Relaxed surfaces of SiYbCa (F-43m)

Miller indices refer to the conventional cell with roughly a = 7.1 Å. A slab's termination, or an adsorbate's site, needn't be the most stable one. Unless it was free, the lattice is the bulk crystal's, which may come from another functional.

A (111) slab (4 Ca, 4 Si and 4 Yb atoms, net moment 0.4 μB), relaxed in r2SCAN+rVV10 with the first 6 atoms held:
12
Lattice="4.9759 0 0 -2.488 4.3093 0 0 0 29.46" pbc="T T F"
Yb 0 2.873 11.683
Si 2.488 1.436 12.699
Ca 0 0 13.714
Yb 2.488 1.436 15.746
Si 0 0 16.761
Ca 0 2.873 17.777
Yb 0 0 7.639
Si 0 2.873 8.593
Ca 2.488 1.436 9.663
Yb 0 0 19.805
Si 0 2.873 20.856
Ca 2.488 1.436 21.882

A (110) slab (5 Ca, 5 Si and 5 Yb atoms, net moment 0.3 μB), relaxed in r2SCAN+rVV10:
15
Lattice="4.9759 0 0 0 7.0371 0 0 0 25.1919" pbc="T T F"
Ca 0 3.561 7.552
Si 2.488 5.273 7.714
Yb 0 6.865 7.761
Si 0 1.787 10.043
Ca 2.488 0.043 10.148
Yb 2.488 3.57 10.098
Yb 0 0.001 12.596
Ca 0 3.516 12.596
Si 2.488 5.291 12.596
Ca 2.488 0.043 15.044
Si 0 1.787 15.149
Yb 2.488 3.57 15.094
Yb 0 6.865 17.431
Si 2.488 5.273 17.478
Ca 0 3.561 17.64

A (331) slab (7 Ca, 7 Si and 7 Yb atoms, net moment 0.4 μB), relaxed in r2SCAN+rVV10 with the first 7 atoms held:
21
Lattice="4.9759 0 0 2.488 10.8448 0 0 0 25.7337" pbc="T T F"
Si 2.488 6.279 11.252
Ca 4.976 4.566 11.656
Yb 4.976 1.142 12.463
Si 4.976 10.274 12.867
Ca 2.488 8.562 13.27
Yb 2.488 5.137 14.078
Si 4.976 3.425 14.481
Yb 4.976 0.087 7.7
Si 4.976 9.263 8.103
Ca 2.488 7.562 8.308
Yb 2.488 3.916 9.265
Si 4.976 2.302 9.676
Ca 2.488 0.585 10.109
Yb 4.976 8.015 10.813
Ca 2.488 1.697 14.862
Yb 4.976 9.124 15.643
Si 2.488 7.383 16.062
Ca 4.976 5.765 16.511
Yb 4.976 1.931 17.221
Si 2.488 0.392 17.638
Ca 2.488 9.498 18.169
